Relaxed structures: amorphous Si66Zr22Al12 oxynitride with 66% N

A learned potential made each cell by melting and quenching, and DFT then relaxed it at 0 K.

A cell of the glass, with its volume free (Al5N39O21Si27Zr9), relaxed in r2SCAN+rVV10:
101
Lattice="10.4746 0 0 0 10.4746 0 0 0 10.4746" pbc="T T T"
Si 1.576 0.728 0.28
N 4.767 1.624 0.345
Si 0.695 8.362 0.409
Si 5.876 2.951 0.524
N 10.056 4.337 0.461
N 7.653 2.65 0.676
N 4.106 6.575 0.713
N 9.753 7.366 0.666
N 2.174 4.244 0.841
Si 8.421 4.213 0.828
O 6.803 8.255 0.906
N 4.136 9.486 1.104
N 0.405 10.075 1.105
N 5.218 4.219 1.426
Zr 8.622 0.777 1.458
Si 3.612 4.877 1.485
Si 4 0.643 1.616
Zr 0.756 5.762 1.64
N 2.356 1.074 1.77
N 1.953 7.856 1.77
Si 3.785 7.957 1.776
O 7.947 4.777 2.286
Si 6.74 8.391 2.534
Si 0.987 0.434 2.661
N 10.131 1.538 2.731
N 7.528 9.912 2.776
O 4.743 0.935 3.021
N 5.097 7.912 3.041
O 10.472 4.406 3.101
N 3.478 5.396 3.111
Zr 5.704 5.637 3.134
O 7.399 7.092 3.348
Al 1.217 8.135 3.372
Si 10.456 2.868 3.727
N 10.305 6.986 3.679
O 7.407 1.937 3.758
Zr 8.907 5.517 3.947
N 1.254 9.881 3.993
O 1.529 2.617 4.082
Si 7.479 0.352 4.181
Si 4.621 0.672 4.621
N 6.853 4.569 4.726
Al 3.105 5.9 4.883
N 2.175 7.6 4.918
Si 7.566 3.019 5.01
N 9.281 3.243 5.001
O 6.145 0.185 5.072
Al 4.99 8.174 5.078
N 3.914 9.703 5.097
O 8.734 0.064 5.185
N 4.917 6.319 5.213
Si 2.309 9.323 5.264
N 4.146 2.085 5.425
Al 2.486 2.914 5.459
Zr 0.143 7.389 5.799
Si 5.998 5.315 6.019
O 9.619 5.689 5.987
N 2.482 4.629 6.131
O 6.821 2.423 6.374
O 1.08 2.348 6.564
O 8.786 8.378 6.647
N 6.03 8.538 6.681
Si 8.812 10.061 6.713
Si 5.011 2.494 6.85
Zr 10.169 3.889 6.89
O 5.239 4.181 6.949
N 1.708 9.595 6.851
N 6.951 5.991 7.247
Si 7.322 7.62 7.382
O 7.469 0.035 7.519
N 1.211 6.984 7.497
Si 5.903 9.99 7.542
O 9.854 0.347 7.612
Si 2.824 4.354 7.819
Zr 1.254 0.957 7.941
N 5.228 1.05 7.905
N 3.449 2.733 8.021
O 8.957 3.045 8.13
Si 1.859 8.436 8.101
N 1.195 4.362 8.588
O 9.573 5.999 8.714
Zr 7.561 1.839 8.831
N 3.797 5.391 8.772
Si 0.721 6.023 8.771
N 3.356 8.109 8.832
Zr 5.867 5.205 8.973
N 7.719 7.84 9.051
Si 4.083 1.635 9.182
O 5.712 9.467 9.189
N 6.058 3.258 9.278
O 0.88 9.075 9.327
N 2.853 0.414 9.476
Si 3.204 6.661 9.726
Al 4.003 9.444 9.794
N 0.785 1.935 9.874
Si 8.747 6.74 9.932
Si 7.145 9.111 10.04
N 7.934 0.104 10.139
N 1.493 6.648 10.127
Si 0.965 3.596 10.243
O 7.689 5.461 10.34

A cell of the glass, with its volume free (Al5N39O19Si26Zr9), relaxed in r2SCAN+rVV10:
98
Lattice="10.4071 0 0 0 10.4071 0 0 0 10.4071" pbc="T T T"
O 2.068 1.353 0.013
N 1.786 7.243 0.027
O 7.893 8.59 0.134
O 7.448 3.405 0.327
N 6.822 5.974 0.305
Si 5.182 6.005 0.36
Al 8.341 6.903 0.504
N 1.498 4.168 0.583
N 7.292 0.869 0.67
Si 1.01 2.464 0.661
O 4.422 7.295 0.91
Al 5.962 2.286 0.973
O 0.14 9.36 0.998
O 4.56 4.842 1.311
Si 7.385 9.674 1.328
Si 4.46 9.788 1.274
Si 2.839 7.318 1.351
N 4.408 1.092 1.603
Zr 8.784 2.447 1.559
N 2.931 9.021 1.769
N 9.396 7.015 1.977
N 5.899 9.191 2.056
N 0.404 2.109 2.244
Si 1.788 4.652 2.188
Si 9.8 8.655 2.239
O 8.43 4.43 2.504
N 2.411 6.252 2.644
N 8.481 9.647 2.629
N 5.854 2.977 2.805
Si 4.702 4.268 2.815
N 3.019 3.629 3.019
Si 9.374 5.675 3.018
O 0.417 4.868 3.109
Zr 4.587 1.367 3.641
O 8.255 2.177 3.568
O 0.378 8.667 3.569
O 2.115 0.714 3.799
Si 0.668 1.569 3.835
Si 5.914 9.24 3.81
Zr 2.566 9.158 3.871
Al 8.328 0.482 4.01
N 5.457 5.229 3.996
N 4.371 9.785 4.2
O 6.629 0.233 4.333
Zr 7.244 3.891 4.279
Si 2.275 6.204 4.397
N 8.579 6.008 4.528
N 10.017 0.536 4.697
Si 2.601 3.361 4.674
O 3.556 7.289 4.672
N 6.306 7.816 4.683
Si 5.097 6.58 4.941
N 0.997 2.841 4.989
O 0.887 6.583 5.141
Si 10.318 9.326 5.069
N 3.631 2.199 5.342
N 2.826 4.894 5.309
Si 7.848 7.392 5.305
N 8.902 8.686 5.724
N 1.443 9.09 5.857
N 6.274 2.874 6.173
N 8.962 3.779 6.343
Zr 9.804 5.879 6.396
Si 0.206 3.126 6.526
O 5.131 6.229 6.529
Si 4.659 2.386 6.678
Zr 2.179 0.545 6.835
O 7.864 6.758 6.867
Si 2.598 4.931 6.995
Si 7.588 3.149 7.234
Si 1.572 8.07 7.344
N 0.946 4.534 7.353
N 4.261 0.863 7.523
N 0.587 1.767 7.489
N 3.862 3.771 7.527
N 2.671 6.622 7.534
Si 4.362 6.815 7.853
N 0.074 7.37 7.869
O 4.694 8.374 7.887
Zr 8.7 8.537 8.028
N 8.181 2 8.246
N 2.049 9.455 8.238
O 6.784 4.294 8.398
Si 4.915 9.911 8.405
O 6.566 9.91 8.395
Si 9.785 1.508 8.67
Si 4.941 4.068 8.806
N 9.369 10.225 8.756
Al 7.606 0.606 9.249
N 4.652 5.723 9.169
Zr 0.791 5.678 9.482
N 9.133 5.596 9.683
Si 7.636 4.76 9.843
N 4.965 2.786 9.874
N 4.223 10.007 9.976
Al 3.81 1.448 10.249
N 10.004 2.261 10.186
Zr 1.752 9.424 10.28

A cell of the glass, with its volume free (Al5N39O21Si27Zr9), relaxed in r2SCAN+rVV10:
101
Lattice="10.9044 0 0 0 10.9044 0 0 0 10.9044" pbc="T T T"
N 4.449 7.612 0.084
N 2.207 5.448 0.161
Zr 4.414 5.547 0.246
Si 1.366 3.939 0.323
N 3.04 0.618 0.487
N 6.79 1.86 0.647
N 10.602 4.393 0.582
N 6.327 4.693 0.587
N 9.364 0.5 0.845
Si 8.524 1.97 0.78
O 4.155 3.23 0.82
Zr 6.167 8.843 0.888
Zr 0.831 0.746 1.54
Si 6.721 3.342 1.562
Si 2.119 6.295 1.599
N 1.621 2.943 1.775
O 7.939 9.145 1.798
N 8.435 3.318 1.879
Si 9.566 4.681 1.982
Si 8.952 10.364 2.147
Al 3.668 10.767 2.097
N 3.553 5.649 2.249
N 8.847 6.171 2.272
N 4.947 9.519 2.293
N 1.082 7.303 2.365
O 10.514 9.725 2.4
O 2.035 10.042 2.409
Zr 3.605 3.156 2.838
Si 0.951 8.911 2.905
O 5.823 3.299 3.02
O 3.733 1.272 3.114
N 5.942 6.947 3.082
Si 0.739 3.154 3.264
N 10.719 4.575 3.325
Si 7.604 6.354 3.345
N 10.875 1.674 3.399
N 8.434 0.312 3.506
Si 4.4 6.19 3.615
Si 5.175 8.511 3.644
O 2.064 3.49 4.205
Zr 0.032 6.397 4.236
N 3.758 7.66 4.19
N 7.386 4.948 4.313
Si 9.56 1.303 4.43
O 8.272 7.414 4.531
Si 5.963 4.085 4.577
N 4.363 4.732 4.608
N 0.922 8.668 4.59
N 6.034 9.217 4.843
Zr 8.049 9.739 5.044
Si 2.436 7.935 5.285
N 1.749 6.272 5.365
N 8.962 2.578 5.486
Si 8.236 4.1 5.6
Al 2.516 4.571 5.564
N 9.846 0.138 5.667
Al 10.846 9.568 5.896
N 6.539 3.557 6.142
Si 8.469 7.015 6.157
N 9.155 5.443 6.338
N 3.071 9.097 6.391
N 9.408 8.38 6.493
O 1.763 3.537 6.733
Zr 5.382 9.695 6.662
N 7.311 10.493 6.717
O 4.72 0.617 6.87
O 7.052 7.038 6.966
Zr 8.536 1.133 7.202
O 4.173 3.012 7.436
O 4.95 5.493 7.394
Si 5.511 3.923 7.456
N 0.611 9.421 7.572
Si 2.224 9.763 7.691
Si 4.024 1.461 8.014
Si 5.822 6.753 7.976
Al 9.819 5.515 8.142
Si 10.136 8.588 8.134
Zr 0.971 2.538 8.177
N 5.039 8.195 8.22
N 2.472 0.642 8.307
O 10.214 1.139 8.384
O 10.383 7.075 8.577
N 10.775 4.093 8.724
O 6.289 3.821 8.873
O 7.385 1.106 8.975
O 9.292 9.506 9.171
N 2.77 9.303 9.336
N 8.582 5.106 9.549
O 6.194 6.265 9.498
N 4.714 1.613 9.574
Si 4.094 8.369 9.568
Al 9.931 0.09 9.862
Si 7.008 4.887 9.921
N 2.087 2.894 10.021
Si 2.238 10.81 10.001
Si 6.251 1.034 10.112
Si 9.759 4.019 10.058
O 9.187 2.516 10.303
O 6.016 10.325 10.537
N 0.683 10.872 10.549
Si 3.498 2.147 10.685

A cell of the glass, with its volume free (Al5N41O20Si28Zr9), relaxed in r2SCAN+rVV10:
103
Lattice="10.7273 0 0 0 10.7273 0 0 0 10.7273" pbc="T T T"
N 10.571 6.037 0.047
O 7.956 7.835 0.129
Si 2.023 0.643 0.458
Si 0.204 7.943 0.638
N 5.73 9.094 0.643
N 4.423 4.277 0.738
Si 5.531 5.57 0.741
Zr 4.779 2.126 0.937
N 8.575 0.261 1.016
N 7.143 5.199 1.01
N 3.376 10.493 0.973
N 9.381 4.009 1.158
O 1.578 4.072 1.304
Si 0.106 4.785 1.318
N 1.795 7.639 1.334
Al 8.195 9.068 1.409
N 9.988 8.87 1.72
N 1.097 0.245 1.784
Si 3.14 4.168 1.89
O 5.08 6.7 1.917
Si 10.177 10.64 1.861
O 5.751 0.613 1.985
Si 7.922 4.179 2.066
Si 5.694 9.698 2.275
N 6.777 2.864 2.4
N 3.903 2.771 2.707
O 0.298 5.779 2.794
Si 1.839 6.709 2.803
Zr 2.465 9.645 2.852
Zr 7.668 1.045 2.981
N 3.017 5.489 2.973
N 7.236 9.518 3.03
N 9.73 0.858 3.158
O 4.403 9.376 3.165
Si 4.585 6.092 3.367
N 8.46 4.981 3.506
Si 5.413 3.209 3.552
O 10.627 3.442 3.699
N 5.693 4.886 3.802
N 2.039 7.901 3.93
Si 10.062 4.937 4.045
Si 10.106 2.005 4.307
Si 7.196 5.396 4.557
O 4.48 6.982 4.703
N 8.441 1.983 4.951
N 7.152 7.005 4.968
N 5.632 2.47 5.072
Zr 7.627 9.008 5.173
O 2.195 10.064 5.248
O 9.587 9.947 5.353
N 0.386 1.779 5.648
N 10.357 5.326 5.615
Si 2.19 8.356 5.581
Si 7.162 2.82 5.747
Si 5.662 7.306 5.809
O 7.39 4.428 5.868
N 5.782 8.992 5.978
N 0.674 7.823 6.151
Al 1.574 0.606 6.407
N 2.773 4.429 6.435
Si 10.348 9.06 6.489
Si 10.3 6.631 6.702
Zr 9.313 1.021 6.833
Zr 0.859 3.714 6.829
Zr 4.19 2.91 6.881
N 3.246 8.057 6.865
N 7.646 10.46 7.02
N 9.131 7.96 7.131
O 5.1 0.734 7.171
N 5.589 6.523 7.3
N 7.267 2.339 7.427
N 0.365 10.303 7.423
N 2.367 1.879 7.562
O 9.65 2.998 7.551
Zr 3.511 5.931 7.614
Zr 4.653 9.321 7.66
Si 6.575 0.82 7.83
O 0.031 5.722 8.001
N 4.938 4.202 8.208
Al 8.15 9.126 8.224
Si 8.311 3.282 8.477
Si 6.143 5.426 8.528
O 6.536 8.703 8.842
N 7.797 4.838 8.912
N 1.071 3.692 9.065
Si 1.837 2.199 9.178
Si 0.216 10.125 9.151
N 9.234 10.361 9.19
O 4.461 0.066 9.337
N 2.368 6.133 9.34
Si 0.901 5.363 9.375
O 6.834 0.722 9.49
O 3.804 8.493 9.708
N 1.063 0.748 9.778
O 8.674 2.348 9.795
N 0.729 8.683 9.91
N 5.694 6.408 9.966
Si 8.368 0.769 10.127
Al 2.345 7.705 10.172
Si 6.412 7.918 10.286
O 2.827 2.088 10.639
Al 8.58 5.3 10.603
Si 4.36 9.787 10.557

A cell of the glass, with its volume free (Al5N39O21Si27Zr9), relaxed in r2SCAN+rVV10:
101
Lattice="10.6308 0 0 0 10.6308 0 0 0 10.6308" pbc="T T T"
Si 2.669 6.485 0.437
N 0.534 8.965 0.649
O 8.318 3.198 0.735
N 3.901 5.327 0.655
O 3.079 2.836 0.763
N 8.603 10.443 0.965
N 2.721 10.537 1.005
Si 10.288 10.488 0.978
Si 6.736 3.678 1.054
Zr 9.278 5.144 1.398
N 6.855 5.325 1.532
O 0.422 4.425 1.597
Si 2.985 1.384 1.726
N 6.213 9.195 1.66
N 2.001 6.986 2
Si 0.537 7.892 2.034
O 9.692 7.116 2.092
Zr 4.17 9.39 2.063
Al 1.945 3.789 2.17
Si 7.556 10.044 2.196
Zr 6.713 7.289 2.318
Al 4.72 5.25 2.395
O 0.075 0.175 2.487
N 4.383 0.796 2.507
N 6.158 2.976 2.514
N 1.804 2.073 2.705
N 4.719 7.133 2.701
Si 5.656 1.486 3.225
N 3.174 4.618 3.221
O 7.052 0.583 3.297
Si 3.15 7.202 3.425
O 8.29 9.101 3.35
Si 0.649 1.24 3.558
O 0.398 8.523 3.594
N 2.947 8.88 3.778
O 9.933 2.118 3.891
Si 6.36 3.538 4.123
O 7.629 6.856 4.083
Al 9.355 7.689 4.128
O 5.599 4.971 4.165
O 10.168 6.114 4.485
O 7.896 3.691 4.593
Si 1.552 9.249 4.699
N 5.393 2.253 4.799
N 1.27 0.332 4.924
O 3.255 6.581 4.954
Si 9.065 2.636 5.167
Zr 3.386 4.384 5.2
Zr 7.929 10.107 5.329
O 2.267 2.78 5.504
Zr 6.689 6.158 5.742
N 9.303 8.611 5.765
N 5.76 10.266 5.769
N 8.354 1.372 6.022
Si 5.173 1.208 6.206
Si 1.985 1.349 6.193
N 10.096 3.486 6.158
N 1.383 8.411 6.234
Zr 10.363 5.5 6.265
Al 2.582 7.048 6.536
O 5.011 4.943 6.561
N 3.528 0.892 6.85
N 1.951 5.332 6.775
O 8.167 5.475 6.834
N 6.473 7.685 6.966
Si 10.413 8.465 7.05
Si 6.045 9.31 7.189
N 6.035 1.968 7.546
Si 7.666 1.301 7.645
N 0.901 1.543 7.577
N 7.511 10.147 7.598
Si 10.46 2.891 7.675
N 10.164 6.923 7.938
N 3.81 6.859 7.987
Si 4.669 5.353 8.105
N 10.185 9.664 8.259
Si 3.624 0.202 8.42
O 9.032 2.378 8.396
Si 2.017 4.843 8.44
N 4.719 9.47 8.353
N 0.407 4.208 8.607
Si 0.585 0.282 8.716
Zr 7.795 6.484 8.658
N 3.565 4.166 8.808
O 6.04 5.546 8.924
Si 4.017 8.121 8.996
N 2.138 10.179 9.026
Si 10.608 5.86 9.248
Si 5.828 1.886 9.289
N 7.341 1.135 9.545
O 4.349 1.194 9.497
Zr 8.427 9.78 9.469
N 1.613 6.018 9.777
O 7.516 8.1 9.753
N 9.197 5.717 10.136
N 10.437 0.868 10.195
Al 8.856 1.935 10.221
N 5.658 3.209 10.415
Si 4.046 3.856 10.45
N 3.296 8.12 10.544
Si 2.08 9.448 10.595

A cell of the glass, with its volume free (Al4N38O19Si26Zr9), relaxed in r2SCAN+rVV10:
96
Lattice="10.6335 0 0 0 10.6335 0 0 0 10.6335" pbc="T T T"
Si 9.851 6.226 0.019
Si 3.018 10.59 0.022
N 4.89 5.4 0.169
Si 8.576 0.606 0.297
N 3.781 3.09 0.353
O 9.477 4.67 0.369
Zr 2.801 5.264 0.382
Si 5.34 3.776 0.622
N 8.159 2.177 0.662
O 3.271 9.188 0.935
N 2.128 1.008 0.989
Al 1.582 8.02 1.039
N 5.859 8.414 0.99
O 0.321 6.699 1.094
N 1.605 3.9 1.316
Si 7.309 7.466 1.393
Si 0.55 0.587 1.453
Si 2.616 2.549 1.489
N 0.488 9.429 1.654
O 8.466 10.279 1.65
Si 4.339 8.143 1.807
N 2.92 6.971 1.943
O 6.537 6.196 2.115
N 5.934 3.329 2.197
Al 7.761 2.701 2.317
Si 9.575 9.137 2.27
Zr 10.498 4.148 2.396
N 0.093 1.779 2.609
N 8.529 7.819 2.564
O 3.395 2.309 2.92
O 8.408 4.253 2.884
Si 4.966 2.352 3.271
O 3.304 4.889 3.43
Si 2.284 6.217 3.386
O 4.644 8.319 3.424
O 5.571 0.874 3.452
Zr 7.377 10.547 3.501
Zr 6.708 5.081 3.633
N 0.773 5.53 3.614
N 8.244 1.659 3.789
O 9.478 9.726 3.779
Si 9.974 1.778 4.153
O 5.106 3.346 4.625
N 2.55 7.218 4.815
Si 4.261 7.507 4.821
Zr 8.911 7.932 4.781
N 10.293 3.313 4.929
Si 3.954 4.544 4.885
N 5.009 5.908 4.966
O 7.65 6.212 5.025
N 7.404 9.271 5.122
Al 0.883 4.612 5.261
N 10.327 0.853 5.531
N 0.084 8.577 5.713
N 2.749 4.246 6.048
Si 1.258 7.404 6.025
N 5.074 8.216 6.121
Si 6.24 9.376 6.27
Si 0.262 10.146 6.345
N 0.342 5.968 6.381
Zr 6.221 6.472 6.676
N 1.987 10.405 6.759
Zr 9.874 2.362 6.924
N 8.353 6.832 7.514
Si 3.441 4.23 7.64
Si 9.784 5.848 7.591
N 2.011 7.731 7.553
N 6.659 10.173 7.611
Al 2.386 1.321 7.698
O 9.406 4.257 7.824
N 4.899 5.147 7.781
N 9.9 10.351 7.892
Si 2.581 9.299 7.955
N 8.241 1.891 8.073
Si 8.143 0.181 8.227
N 3.623 2.566 8.184
O 0.795 1.84 8.314
O 4.109 9.255 8.388
O 2.397 5.093 8.747
Si 1.582 6.61 8.738
N 6.055 7.335 8.844
Si 0.321 0.349 9.116
N 10.568 6.343 9.069
Si 7.689 6.902 9.079
O 7.194 5.248 9.313
Si 5.536 5.703 9.278
N 1.901 10.219 9.337
Si 4.531 2.192 9.629
Zr 8.074 3.327 9.573
Zr 5.757 9.5 9.567
N 5.999 3.046 9.84
N 7.715 10.349 9.808
N 4.506 0.564 10.138
O 2.237 7.188 10.123
N 10.255 0.672 10.591
N 8.376 7.197 10.611
